Relaxed surfaces of KMnS2 (Pnma)

Miller indices refer to the conventional cell with roughly a = 7.2 Å, b = 3.4 Å, c = 14.9 Å. A slab's termination, or an adsorbate's site, needn't be the most stable one. Unless it was free, the lattice is the bulk crystal's, which may come from another functional.

A (001) slab (4 K, 4 Mn and 8 S atoms), relaxed in r2SCAN:
16
Lattice="3.4147 0 0 0 7.2438 0 0 0 28.4133" pbc="T T F"
S 0.854 4.496 7.773
K 2.561 7.046 8.454
Mn 2.561 3.562 9.046
S 0.854 2.123 9.869
S 2.561 5.129 11.039
Mn 0.854 3.705 11.827
K 0.854 0.131 12.713
S 2.561 2.784 13.136
S 2.561 6.406 15.277
K 0.854 3.753 15.701
Mn 0.854 0.083 16.586
S 2.561 1.507 17.375
S 0.854 5.744 18.544
Mn 2.561 7.184 19.368
K 2.561 3.424 19.959
S 0.854 0.874 20.64

A (001) slab with H added as an adsorbate (1 H, 8 K, 8 Mn and 16 S atoms, net moment 0.8 μB), relaxed in r2SCAN with the first 16 atoms held:
33
Lattice="6.8295 0 0 0 7.2438 0 0 0 28.4133" pbc="T T F"
S 0.854 4.496 6.523
S 4.268 4.496 6.523
K 2.561 7.046 7.204
K 5.976 7.046 7.204
Mn 2.561 3.562 7.796
Mn 5.976 3.562 7.796
S 0.854 2.123 8.619
S 4.268 2.123 8.619
S 2.561 5.129 9.789
S 5.976 5.129 9.789
Mn 0.854 3.705 10.577
Mn 4.268 3.705 10.577
K 0.854 0.131 11.463
K 4.268 0.131 11.463
S 2.561 2.784 11.886
S 5.976 2.784 11.886
S 2.548 6.412 14.018
S 5.989 6.411 14.018
K 4.268 3.747 14.431
K 0.854 3.752 14.475
Mn 4.268 0.056 15.345
Mn 0.854 0.049 15.375
S 2.552 1.504 16.163
S 5.985 1.504 16.162
S 4.268 5.647 17.205
S 0.854 5.714 17.324
Mn 2.658 7.165 18.058
Mn 5.879 7.165 18.057
K 2.617 3.469 18.657
K 5.919 3.468 18.655
S 0.854 1.05 19.37
S 4.269 0.865 19.484
H 0.854 0.455 20.571

A (001) slab with H added as an adsorbate (1 H, 8 K, 8 Mn and 16 S atoms, net moment 1 μB), relaxed in r2SCAN with the first 16 atoms held:
33
Lattice="6.8295 0 0 0 7.2438 0 0 0 28.4133" pbc="T T F"
S 0.854 4.496 6.523
S 4.268 4.496 6.523
K 2.561 7.046 7.204
K 5.976 7.046 7.204
Mn 2.561 3.562 7.796
Mn 5.976 3.562 7.796
S 0.854 2.123 8.619
S 4.268 2.123 8.619
S 2.561 5.129 9.789
S 5.976 5.129 9.789
Mn 0.854 3.705 10.577
Mn 4.268 3.705 10.577
K 0.854 0.131 11.463
K 4.268 0.131 11.463
S 2.561 2.784 11.886
S 5.976 2.784 11.886
S 2.565 6.398 14.026
S 5.979 6.431 14.014
K 0.845 3.752 14.453
K 4.282 3.751 14.453
Mn 0.861 0.094 15.328
Mn 4.269 0.092 15.33
S 2.565 1.532 16.104
S 5.98 1.462 16.206
S 0.869 5.763 17.273
S 4.267 5.762 17.276
Mn 2.567 7.205 18.084
Mn 5.981 7.086 18.239
K 5.983 3.445 18.704
K 2.568 3.461 18.714
S 0.874 0.897 19.364
S 4.262 0.897 19.364
H 5.985 6.099 19.437

A (001) slab (8 K, 8 Mn and 16 S atoms), relaxed in r2SCAN with the first 16 atoms held:
32
Lattice="6.8295 0 0 0 7.2438 0 0 0 28.4133" pbc="T T F"
S 0.854 4.496 6.523
S 4.268 4.496 6.523
K 2.561 7.046 7.204
K 5.976 7.046 7.204
Mn 2.561 3.562 7.796
Mn 5.976 3.562 7.796
S 0.854 2.123 8.619
S 4.268 2.123 8.619
S 2.561 5.129 9.789
S 5.976 5.129 9.789
Mn 0.854 3.705 10.577
Mn 4.268 3.705 10.577
K 0.854 0.131 11.463
K 4.268 0.131 11.463
S 2.561 2.784 11.886
S 5.976 2.784 11.886
S 2.56 6.387 14.019
S 5.976 6.388 14.019
K 0.853 3.732 14.456
K 4.268 3.737 14.456
Mn 0.853 0.054 15.336
Mn 4.268 0.059 15.331
S 2.561 1.482 16.12
S 5.975 1.481 16.121
S 0.854 5.72 17.294
S 4.268 5.722 17.289
Mn 2.562 7.163 18.111
Mn 5.974 7.162 18.111
K 2.565 3.397 18.706
K 5.972 3.398 18.705
S 4.268 0.84 19.393
S 0.854 0.857 19.381

A (001) slab (8 K, 8 Mn and 16 S atoms), relaxed in HSE06+D4 with the first 16 atoms held:
32
Lattice="6.8295 0 0 0 7.2438 0 0 0 28.4133" pbc="T T F"
S 0.854 4.496 6.523
S 4.268 4.496 6.523
K 2.561 7.046 7.204
K 5.976 7.046 7.204
Mn 2.561 3.562 7.796
Mn 5.976 3.562 7.796
S 0.854 2.123 8.619
S 4.268 2.123 8.619
S 2.561 5.129 9.789
S 5.976 5.129 9.789
Mn 0.854 3.705 10.577
Mn 4.268 3.705 10.577
K 0.854 0.131 11.463
K 4.268 0.131 11.463
S 2.561 2.784 11.886
S 5.976 2.784 11.886
S 2.561 6.391 13.968
S 5.976 6.391 13.968
K 0.854 3.764 14.421
K 4.268 3.764 14.421
Mn 0.854 0.095 15.248
Mn 4.268 0.095 15.248
S 2.561 1.509 16.038
S 5.976 1.509 16.038
S 0.854 5.737 17.244
S 4.268 5.737 17.244
Mn 2.561 7.164 18.074
Mn 5.976 7.164 18.074
K 2.561 3.402 18.612
K 5.976 3.402 18.612
S 0.854 0.878 19.326
S 4.268 0.878 19.326

A (001) slab with H added as an adsorbate (1 H, 8 K, 8 Mn and 16 S atoms, net moment 1 μB), relaxed in HSE06+D4 with the first 16 atoms held:
33
Lattice="6.8295 0 0 0 7.2438 0 0 0 28.4133" pbc="T T F"
S 0.854 4.496 6.523
S 4.268 4.496 6.523
K 2.561 7.046 7.204
K 5.976 7.046 7.204
Mn 2.561 3.562 7.796
Mn 5.976 3.562 7.796
S 0.854 2.123 8.619
S 4.268 2.123 8.619
S 2.561 5.129 9.789
S 5.976 5.129 9.789
Mn 0.854 3.705 10.577
Mn 4.268 3.705 10.577
K 0.854 0.131 11.463
K 4.268 0.131 11.463
S 2.561 2.784 11.886
S 5.976 2.784 11.886
S 2.562 6.383 13.955
S 5.975 6.382 13.954
K 0.854 3.749 14.45
K 4.268 3.74 14.415
Mn 0.854 0.031 15.279
Mn 4.268 0.046 15.266
S 2.551 1.469 16.072
S 5.985 1.468 16.072
S 4.269 5.609 17.162
S 0.855 5.639 17.251
Mn 2.623 7.117 18.028
Mn 5.916 7.118 18.025
K 2.629 3.431 18.604
K 5.91 3.43 18.598
S 0.853 1.048 19.342
S 4.27 0.849 19.422
H 0.852 0.436 20.535
